Relaxed structures from a DFT study of interstitial Ni at the threading screw (c-type) dislocation in GaN (P63mc)

They can include metastable forms and reference structures, such as a clean host or a free molecule. Learned potentials proposed many of the starting structures, and made any amorphous part.

The defect in the dipole's cell (Ga336N336Ni, charge -1, net moment 1 μB), relaxed in r2SCAN:
673
Lattice="17.5781 -19.2567 2.5678 20.6375 19.2567 -2.5087 0 0 10.3674" pbc="T T T"
N 15.4 13.265 -1.415
N 16.978 10.519 -1.348
N 23.315 10.567 -1.292
N 24.897 13.331 -1.28
N 20.144 10.551 -1.242
N 18.55 13.31 -1.197
N 21.722 13.327 -1.158
N 20.118 16.087 -0.951
N 23.293 16.095 -0.986
Ga 13.754 8.685 -0.929
Ga 26.533 8.718 -0.86
Ga 15.355 11.431 -0.815
Ga 15.349 5.943 -0.663
Ga 24.93 5.988 -0.651
Ga 16.948 8.693 -0.689
Ga 23.334 8.73 -0.652
Ga 24.928 11.476 -0.717
Ga 20.14 8.716 -0.595
Ga 18.538 11.458 -0.624
Ga 21.732 11.473 -0.592
Ga 16.933 14.208 -0.592
Ga 18.547 5.959 -0.509
Ga 21.74 5.975 -0.504
Ga 20.125 14.216 -0.463
Ga 23.32 14.224 -0.503
Ga 16.956 3.211 -0.329
Ga 20.147 3.222 -0.278
Ga 23.329 3.234 -0.338
Ga 18.517 16.965 -0.251
N 4.251 3.239 -0.246
Ga 21.703 16.967 -0.223
N 30.607 1.282 -0.1
Ga 12.197 0.462 0.022
Ga 15.385 0.467 -0.008
Ga 18.567 0.47 0.001
Ga 21.736 0.478 0.003
N 7.495 3.225 0.06
N 32.839 3.336 0.065
N 9.261 0.389 0.237
Ga 2.633 2.289 0.238
Ga 23.381 -2.274 0.356
Ga 5.828 2.284 0.358
Ga 34.44 2.308 0.413
Ga 13.825 -2.28 0.487
N 9.053 5.941 0.497
N 31.222 6.013 0.538
Ga 26.57 -2.283 0.57
N 10.621 8.691 0.682
Ga 24.976 -5.036 0.751
N 8.947 -3.141 0.787
N 10.739 3.208 0.805
N 29.653 8.762 0.775
N 7.43 -5.921 0.936
Ga 12.243 -5.018 0.921
Ga 10.634 -2.241 0.946
Ga 9.05 2.382 0.873
N 29.439 3.394 0.854
Ga 7.394 5.027 0.872
Ga 32.905 5.123 0.895
Ga 31.244 2.687 0.982
N 12.223 5.936 0.965
N 28.004 6.058 0.973
N 13.794 8.687 1.026
Ga 28.133 -5.068 1.145
N 31.433 -3.255 1.099
Ga 8.986 7.771 1.141
N 26.466 8.772 1.095
N 15.392 11.433 1.138
Ga 10.65 -7.767 1.164
Ni 29.74 -0.039 1.162
N 24.891 11.514 1.238
N 5.813 -3.161 1.324
N 15.372 5.915 1.293
N 24.871 5.999 1.302
N 16.965 8.683 1.265
N 23.301 8.742 1.301
N 18.552 11.464 1.329
Ga 29.741 -7.816 1.42
Ga 9.063 -4.98 1.377
Ga 29.77 -2.312 1.414
N 13.8 3.133 1.435
N 26.408 3.27 1.368
Ga 10.584 5.019 1.386
Ga 29.641 5.164 1.414
N 18.55 5.933 1.445
N 20.135 8.711 1.359
N 21.72 11.49 1.362
N 16.975 14.223 1.362
Ga 7.479 -7.769 1.52
N 34.528 -3.17 1.5
N 21.72 5.958 1.45
Ga 12.165 7.779 1.525
N 20.135 14.241 1.49
N 23.305 14.261 1.452
N 27.889 0.55 1.628
N 16.969 3.165 1.628
N 23.302 3.199 1.616
Ga 28.093 7.861 1.59
Ga 13.757 10.529 1.628
Ga 31.342 -5.084 1.652
N 7.163 -0.371 1.669
N 20.143 3.183 1.677
Ga 26.514 10.592 1.74
N 18.546 16.999 1.703
N 21.711 17.006 1.732
Ga 5.876 -5.029 1.797
N 4.168 -0.39 1.812
N 32.963 -0.337 1.842
Ga 15.349 7.778 1.831
Ga 15.365 13.255 1.817
Ga 7.396 -2.252 1.897
N 1.034 -0.406 1.856
N 36.099 -0.401 1.915
N 15.41 0.395 1.948
N 24.897 0.426 1.923
Ga 28.043 2.393 1.903
Ga 13.753 5.024 1.863
Ga 26.499 5.114 1.857
Ga 24.918 7.839 1.873
Ga 16.951 10.524 1.883
Ga 23.327 10.573 1.939
Ga 24.923 13.33 1.949
N 12.249 0.289 1.977
N 18.578 0.419 1.956
N 21.745 0.428 1.959
Ga 18.546 7.79 1.996
Ga 21.735 7.811 2.009
Ga 20.138 10.55 1.988
Ga 18.538 13.288 2.03
Ga 32.905 -2.274 2.112
Ga 12.23 2.218 2.053
Ga 16.951 5.04 2.094
Ga 23.33 5.07 2.094
Ga 21.728 13.309 2.072
Ga 4.248 -2.278 2.195
N 2.626 2.353 2.194
Ga 20.144 5.052 2.164
Ga 23.317 16.062 2.242
N 15.403 -16.012 2.329
N 18.615 -16.017 2.26
N 17.015 -2.334 2.277
N 20.203 -2.326 2.251
N 23.397 -2.327 2.314
Ga 8.806 0.344 2.313
Ga 15.381 2.288 2.316
Ga 24.919 2.328 2.271
N 5.808 2.379 2.307
Ga 20.121 16.046 2.277
N 13.837 -2.357 2.438
Ga 18.562 2.3 2.394
Ga 21.743 2.311 2.391
N 34.466 2.377 2.372
N 17.013 -13.277 2.518
N 20.217 -13.282 2.516
N 18.615 -5.067 2.482
N 21.809 -5.068 2.519
N 26.624 -2.328 2.539
N 18.615 -10.542 2.613
N 17.018 -7.801 2.637
N 20.215 -7.806 2.613
N 15.421 -5.073 2.591
Ga 2.606 0.464 2.595
Ga 5.718 0.473 2.59
N 23.427 -13.295 2.691
N 13.824 -13.233 2.681
N 15.42 -10.526 2.701
N 21.818 -10.549 2.681
N 23.413 -7.808 2.741
N 25.005 -5.06 2.707
Ga 17.003 -0.451 2.698
Ga 20.173 -0.445 2.694
Ga 23.343 -0.433 2.706
Ga 26.538 -0.389 2.674
Ga 34.53 0.468 2.688
Ga 37.673 0.46 2.672
Ga 31.474 0.629 2.716
Ga 17.015 -16.965 2.813
N 13.817 -7.802 2.812
Ga 13.845 -0.456 2.755
N 8.967 2.27 2.83
N 7.424 5.056 2.825
N 32.877 5.155 2.849
N 25.016 -10.564 2.907
N 12.206 -10.512 2.941
N 12.233 -5.082 2.873
N 10.679 -2.417 2.906
N 31.289 2.548 2.869
N 26.599 -7.819 3.013
Ga 18.616 -3.198 2.974
Ga 21.8 -3.193 2.997
Ga 4.206 3.212 2.981
Ga 15.426 -14.208 3.147
Ga 18.612 -14.216 3.07
N 10.611 -7.754 3.121
N 28.191 -5.084 3.103
Ga 15.445 -3.204 3.07
Ga 24.995 -3.166 3.142
Ga 10.717 -0.531 3.111
N 9.032 7.758 3.098
Ga 21.795 -14.222 3.151
Ga 20.205 -11.464 3.243
Ga 17.032 -5.952 3.208
Ga 20.21 -5.95 3.175
Ga 17.023 -11.46 3.251
Ga 18.618 -8.707 3.26
Ga 21.799 -8.708 3.316
Ga 23.391 -5.946 3.29
N 9.01 -4.981 3.338
Ga 7.379 3.177 3.273
Ga 32.964 3.295 3.321
N 10.63 4.966 3.348
Ga 23.384 -11.473 3.399
Ga 13.844 -11.428 3.415
Ga 15.439 -8.7 3.356
N 29.786 -7.814 3.377
Ga 13.856 -5.963 3.396
Ga 12.303 -3.233 3.373
N 29.89 -2.493 3.383
N 29.634 5.121 3.365
Ga 24.972 -8.722 3.523
N 7.431 -7.737 3.478
N 12.207 7.743 3.483
N 28.065 7.831 3.549
Ga 12.242 -8.685 3.594
Ga 26.55 -5.965 3.571
N 31.413 -5.094 3.602
Ga 28.167 -3.231 3.625
N 13.795 10.516 3.583
Ga 10.652 -11.43 3.725
Ga 10.656 -5.921 3.744
Ga 8.981 5.919 3.722
N 26.485 10.584 3.696
Ga 28.15 -8.723 3.847
N 5.842 -4.971 3.755
Ga 29.757 -0.617 3.768
N 13.8 4.981 3.82
N 26.468 5.08 3.817
Ga 31.303 5.986 3.769
N 15.381 7.757 3.786
N 24.895 7.823 3.828
N 16.971 10.527 3.835
N 15.386 13.286 3.768
Ga 9.063 -8.673 3.93
N 7.428 -2.167 3.856
N 27.98 2.318 3.854
Ga 29.649 3.275 3.936
N 18.558 7.776 3.949
Ga 10.575 8.69 3.909
N 20.142 10.551 3.942
N 23.312 10.573 3.893
N 24.893 13.339 3.905
Ga 29.744 -5.974 3.994
Ga 9.079 -3.158 3.992
N 12.244 2.176 3.997
Ga 10.566 3.134 3.999
N 16.971 5.009 4.049
N 23.31 5.046 4.049
N 21.728 7.798 3.963
Ga 29.705 8.74 4.004
N 18.551 13.306 3.985
N 21.72 13.329 4.027
N 32.983 -2.261 4.057
N 20.144 5.027 4.118
Ga 7.476 -5.918 4.164
N 4.253 -2.229 4.15
N 24.882 2.292 4.229
Ga 12.157 5.926 4.192
Ga 28.112 6.005 4.232
N 20.115 16.086 4.234
N 23.29 16.098 4.199
Ga 31.366 -3.287 4.328
N 15.385 2.246 4.269
N 18.561 2.265 4.348
N 21.731 2.276 4.346
Ga 13.753 8.69 4.254
Ga 26.52 8.746 4.33
Ga 15.347 11.444 4.366
N 2.649 0.504 4.548
N 5.85 0.535 4.522
Ga 15.348 5.945 4.52
Ga 24.922 6.001 4.534
Ga 16.945 8.697 4.494
Ga 23.328 8.736 4.533
Ga 24.922 11.486 4.469
Ga 5.893 -3.171 4.55
N 20.158 -0.482 4.648
N 34.524 0.498 4.64
N 37.685 0.498 4.626
Ga 26.508 3.273 4.598
Ga 20.138 8.717 4.59
Ga 18.537 11.456 4.56
Ga 21.729 11.475 4.593
Ga 16.935 14.197 4.592
Ga 34.513 -3.229 4.717
N 13.777 -0.505 4.711
N 16.977 -0.488 4.653
N 23.317 -0.48 4.66
N 26.425 -0.474 4.655
N 31.344 0.44 4.702
Ga 13.746 3.197 4.658
Ga 18.546 5.961 4.675
Ga 21.737 5.979 4.681
Ga 20.123 14.215 4.721
Ga 23.317 14.227 4.682
N 17.02 -16.908 4.77
Ga 28.066 0.512 4.817
Ga 23.333 3.243 4.843
N 18.6 -3.223 4.928
Ga 7.505 -0.403 4.909
N 4.254 3.239 4.937
Ga 16.957 3.212 4.855
Ga 20.149 3.224 4.906
Ga 18.51 16.957 4.934
N 18.612 -14.168 5.024
N 15.393 -3.225 5.027
N 21.802 -3.225 4.953
Ga 4.258 -0.448 5.046
Ga 21.699 16.968 4.962
N 15.418 -14.158 5.103
N 21.804 -14.168 5.104
N 20.212 -5.963 5.129
N 25.012 -3.227 5.104
Ga 1.06 -0.459 5.088
Ga 32.918 -0.505 5.056
Ga 36.096 -0.471 5.148
N 10.464 -0.403 5.092
Ga 24.9 0.512 5.14
N 17.014 -11.429 5.204
N 20.212 -11.436 5.196
N 18.613 -8.697 5.213
N 17.008 -5.957 5.162
N 23.416 -5.97 5.246
Ga 12.198 0.463 5.206
Ga 15.386 0.469 5.176
Ga 18.571 0.471 5.185
Ga 21.745 0.482 5.187
N 7.496 3.225 5.244
N 32.892 3.267 5.245
N 15.412 -8.684 5.31
N 21.815 -8.707 5.27
N 12.167 -3.198 5.336
N 23.41 -11.455 5.352
N 13.819 -11.402 5.369
N 13.798 -5.95 5.352
N 9.262 0.389 5.422
Ga 2.638 2.289 5.423
Ga 18.612 -16.044 5.488
N 25.011 -8.731 5.478
N 26.609 -5.98 5.528
Ga 17.01 -2.28 5.507
Ga 20.199 -2.277 5.479
Ga 23.387 -2.264 5.537
Ga 5.83 2.284 5.541
Ga 15.441 -16.039 5.55
N 12.203 -8.679 5.55
N 28.242 -3.203 5.592
Ga 34.497 2.271 5.602
Ga 17.024 -13.289 5.748
Ga 20.2 -13.293 5.746
N 10.615 -11.425 5.683
N 10.591 -5.92 5.703
Ga 18.615 -5.029 5.712
Ga 21.801 -5.028 5.747
Ga 13.827 -2.278 5.671
Ga 26.567 -2.244 5.726
N 9.053 5.938 5.68
N 31.25 5.972 5.725
Ga 18.615 -10.536 5.844
N 28.199 -8.742 5.804
Ga 20.209 -7.784 5.844
Ga 15.43 -5.03 5.822
Ga 31.33 2.248 5.81
Ga 13.861 -13.254 5.92
Ga 23.379 -13.306 5.917
Ga 15.439 -10.522 5.935
Ga 21.796 -10.543 5.911
N 9.021 -8.678 5.887
Ga 17.026 -7.778 5.869
Ga 24.98 -5.021 5.936
N 29.633 3.209 5.877
N 10.62 8.684 5.864
Ga 13.838 -7.776 6.043
Ga 23.392 -7.789 5.97
N 29.794 -5.975 5.95
N 8.946 -3.137 5.971
N 10.74 3.207 5.989
N 29.665 8.737 5.959
Ga 24.979 -10.563 6.134
N 7.429 -5.912 6.12
Ga 12.245 -5.013 6.105
Ga 10.634 -2.238 6.13
Ga 9.051 2.381 6.057
Ga 7.394 5.026 6.055
Ga 32.899 5.041 6.093
N 12.224 5.933 6.148
Ga 12.246 -10.52 6.172
Ga 26.564 -7.8 6.239
N 28.096 5.959 6.187
N 13.796 8.681 6.21
Ga 10.652 -7.756 6.349
Ga 28.142 -5.029 6.313
N 31.384 -3.185 6.266
Ga 8.986 7.767 6.324
N 26.495 8.733 6.285
N 15.397 11.421 6.318
N 16.969 8.678 6.448
N 24.902 11.5 6.424
N 5.812 -3.158 6.509
N 15.376 5.912 6.477
N 24.912 5.959 6.489
N 20.143 8.705 6.543
N 23.318 8.725 6.487
N 18.556 11.461 6.514
N 21.727 11.484 6.546
N 16.978 14.218 6.548
Ga 29.74 -7.802 6.604
Ga 9.063 -4.975 6.562
Ga 29.703 -2.275 6.638
N 13.802 3.132 6.619
N 26.516 3.174 6.553
Ga 10.585 5.017 6.57
Ga 29.74 4.982 6.597
N 18.557 5.929 6.63
N 21.736 5.948 6.635
N 23.308 14.256 6.636
Ga 7.477 -7.758 6.706
N 34.529 -3.191 6.676
Ga 12.166 7.776 6.709
N 20.137 14.241 6.675
Ga 31.325 -5.047 6.822
N 28.226 0.353 6.812
N 16.975 3.162 6.812
N 23.342 3.183 6.801
Ga 28.126 7.799 6.776
Ga 13.76 10.521 6.811
N 7.163 -0.369 6.854
N 20.158 3.178 6.862
Ga 26.526 10.567 6.923
N 18.54 17.002 6.89
N 21.71 17.006 6.916
Ga 5.874 -5.024 6.981
N 1.025 -0.407 7.042
N 4.164 -0.388 6.996
N 32.919 -0.432 7.018
Ga 28.176 2.299 7.042
Ga 13.755 5.022 7.047
Ga 26.543 5.052 7.037
Ga 15.352 7.774 7.015
Ga 15.374 13.238 7
Ga 7.396 -2.249 7.082
N 36.073 -0.411 7.106
N 15.414 0.394 7.131
N 18.588 0.418 7.14
N 21.771 0.424 7.143
N 24.963 0.409 7.103
Ga 24.937 7.811 7.056
Ga 16.956 10.517 7.066
Ga 23.335 10.563 7.123
Ga 24.927 13.321 7.132
N 29.46 -0.37 7.231
N 12.251 0.288 7.161
Ga 12.232 2.217 7.237
Ga 18.551 7.786 7.18
Ga 21.744 7.804 7.194
Ga 20.142 10.546 7.173
Ga 18.542 13.285 7.216
Ga 32.909 -2.327 7.297
Ga 16.956 5.038 7.278
Ga 20.153 5.049 7.348
Ga 23.348 5.057 7.28
Ga 21.73 13.306 7.256
N 18.624 -16.016 7.443
Ga 4.245 -2.277 7.379
N 20.208 -2.327 7.435
N 2.624 2.352 7.378
Ga 23.317 16.061 7.426
N 15.427 -16.013 7.506
N 17.017 -2.335 7.461
N 23.409 -2.332 7.497
Ga 8.806 0.344 7.498
Ga 15.385 2.287 7.499
Ga 24.96 2.307 7.467
N 5.807 2.379 7.49
Ga 20.119 16.049 7.461
N 13.838 -2.359 7.622
Ga 18.57 2.299 7.578
Ga 21.762 2.307 7.575
N 34.474 2.341 7.557
N 17.015 -13.278 7.702
N 20.218 -13.283 7.699
N 18.615 -5.068 7.666
N 21.809 -5.068 7.702
N 26.64 -2.385 7.703
Ga 31.31 0.411 7.688
N 18.614 -10.543 7.797
N 17.016 -7.804 7.822
N 20.214 -7.807 7.797
N 15.42 -5.075 7.775
Ga 2.6 0.463 7.779
Ga 5.716 0.474 7.774
N 31.328 2.282 7.763
N 13.816 -13.263 7.874
N 23.426 -13.298 7.874
N 21.817 -10.55 7.865
N 15.415 -10.536 7.888
N 23.411 -7.813 7.924
N 25.003 -5.072 7.891
Ga 13.847 -0.458 7.939
Ga 17.008 -0.452 7.882
Ga 26.557 -0.461 7.852
Ga 20.185 -0.445 7.877
Ga 23.37 -0.439 7.89
Ga 34.474 0.441 7.865
Ga 37.654 0.457 7.854
Ga 17.031 -16.969 7.998
N 13.816 -7.807 7.996
N 8.966 2.269 8.014
N 7.422 5.054 8.008
N 32.856 5.063 8.041
N 25.013 -10.571 8.089
N 12.206 -10.526 8.128
N 12.233 -5.085 8.057
N 10.68 -2.419 8.09
N 26.592 -7.84 8.192
Ga 18.619 -3.198 8.157
Ga 21.804 -3.193 8.181
Ga 4.204 3.211 8.165
Ga 15.431 -14.217 8.334
Ga 18.614 -14.217 8.254
Ga 21.795 -14.223 8.334
N 10.612 -7.762 8.306
N 28.181 -5.15 8.265
Ga 15.446 -3.206 8.255
Ga 24.998 -3.181 8.335
Ga 10.718 -0.533 8.295
N 9.03 7.754 8.282
Ga 17.022 -11.463 8.436
Ga 20.204 -11.465 8.427
Ga 18.617 -8.708 8.445
Ga 17.031 -5.954 8.392
Ga 20.209 -5.951 8.359
Ga 32.856 3.164 8.443
Ga 15.436 -8.708 8.541
Ga 21.796 -8.711 8.5
Ga 23.387 -5.951 8.474
N 9.011 -4.985 8.523
Ga 7.378 3.176 8.457
N 10.629 4.964 8.531
Ga 13.838 -11.451 8.601
Ga 23.382 -11.477 8.582
N 29.788 -7.83 8.56
Ga 13.855 -5.967 8.58
Ga 12.303 -3.236 8.557
N 29.882 -2.634 8.56
N 29.664 4.892 8.563
Ga 24.966 -8.733 8.706
N 7.437 -7.749 8.662
N 12.208 7.739 8.667
N 28.083 7.772 8.729
Ga 12.241 -8.697 8.78
Ga 26.538 -5.996 8.755
N 31.423 -5.125 8.773
Ga 28.14 -3.336 8.83
N 13.799 10.508 8.768
Ga 10.656 -11.468 8.913
Ga 10.656 -5.928 8.928
N 5.845 -4.976 8.939
Ga 8.98 5.916 8.905
Ga 31.272 5.905 8.943
N 26.493 10.563 8.878
Ga 28.149 -8.732 9.031
N 7.428 -2.169 9.04
N 27.932 2.211 9.006
N 13.8 4.98 9.004
N 26.468 5.038 8.988
N 15.383 7.753 8.971
N 24.901 7.807 9.009
Ga 9.066 -8.692 9.114
N 18.561 7.773 9.132
N 21.731 7.795 9.146
Ga 10.574 8.684 9.093
Ga 29.749 -5.996 9.178
Ga 9.079 -3.161 9.176
Ga 29.588 -0.907 9.233
N 12.243 2.175 9.181
Ga 10.565 3.133 9.182
N 16.972 5.008 9.232
N 23.313 5.037 9.233
Ga 29.705 8.713 9.185
Ga 7.478 -5.927 9.347
N 32.98 -2.282 9.253
N 4.253 -2.23 9.334
Ga 29.699 2.944 9.279
N 20.145 5.025 9.301
N 24.873 2.264 9.417
Ga 12.157 5.923 9.376
Ga 28.141 5.918 9.387
Ga 31.39 -3.342 9.533
N 15.384 2.245 9.453
N 18.559 2.264 9.531
N 21.726 2.272 9.527
N 31.245 0.156 9.648
Ga 5.893 -3.173 9.733
N 2.644 0.504 9.731
N 5.848 0.535 9.706
N 26.363 -0.562 9.794
N 16.974 -0.49 9.836
N 20.151 -0.485 9.83
N 23.299 -0.494 9.839
N 34.482 0.512 9.821
N 37.671 0.501 9.808
Ga 13.745 3.196 9.841
Ga 26.499 3.255 9.786
Ga 34.516 -3.235 9.911
N 13.775 -0.507 9.895
N 17.018 -16.912 9.954
N 18.596 -3.226 10.112
N 21.796 -3.23 10.136
Ga 7.504 -0.404 10.092
Ga 27.888 0.547 10.094
N 18.609 -14.171 10.208
N 15.391 -3.229 10.211
Ga 4.255 -0.448 10.229
N 15.413 -14.175 10.289
N 21.802 -14.17 10.287
N 17.005 -5.962 10.346
N 20.208 -5.966 10.313
N 25.001 -3.244 10.296
Ga 1.052 -0.456 10.269
Ga 32.915 -0.513 10.252
Ga 36.076 -0.457 10.327
N 10.463 -0.404 10.275
Ga 24.878 0.486 10.337
N 17.009 -11.436 10.389
N 20.209 -11.438 10.38
N 18.609 -8.701 10.397
N 23.409 -5.978 10.43
N 23.407 -11.459 10.536
N 15.406 -8.696 10.494
N 21.811 -8.711 10.454
N 13.795 -5.958 10.537
N 12.166 -3.201 10.521
N 13.807 -11.435 10.553
Ga 15.425 -16.057 10.738
Ga 18.607 -16.047 10.672
N 12.198 -8.7 10.736
N 25.004 -8.742 10.662
N 26.596 -6.01 10.713
Ga 17.008 -2.282 10.69
Ga 20.195 -2.279 10.662
N 28.203 -3.293 10.778
Ga 17.016 -13.296 10.931
Ga 20.197 -13.295 10.929
N 10.606 -11.481 10.869
N 10.59 -5.929 10.887
Ga 18.612 -5.032 10.896
Ga 21.797 -5.032 10.931
Ga 18.61 -10.54 11.027
N 28.196 -8.751 10.989
Ga 20.205 -7.787 11.027
Ga 15.427 -5.034 11.005
Ga 13.833 -13.299 11.093
Ga 23.377 -13.309 11.101
Ga 15.426 -10.539 11.115
Ga 21.794 -10.546 11.095
N 9.022 -8.699 11.07
Ga 17.021 -7.785 11.052
N 29.797 -5.993 11.137
Ga 13.832 -7.787 11.226
Ga 23.388 -7.795 11.154
Ga 24.975 -10.569 11.319
Ga 12.234 -10.549 11.352
Ga 26.558 -7.816 11.425
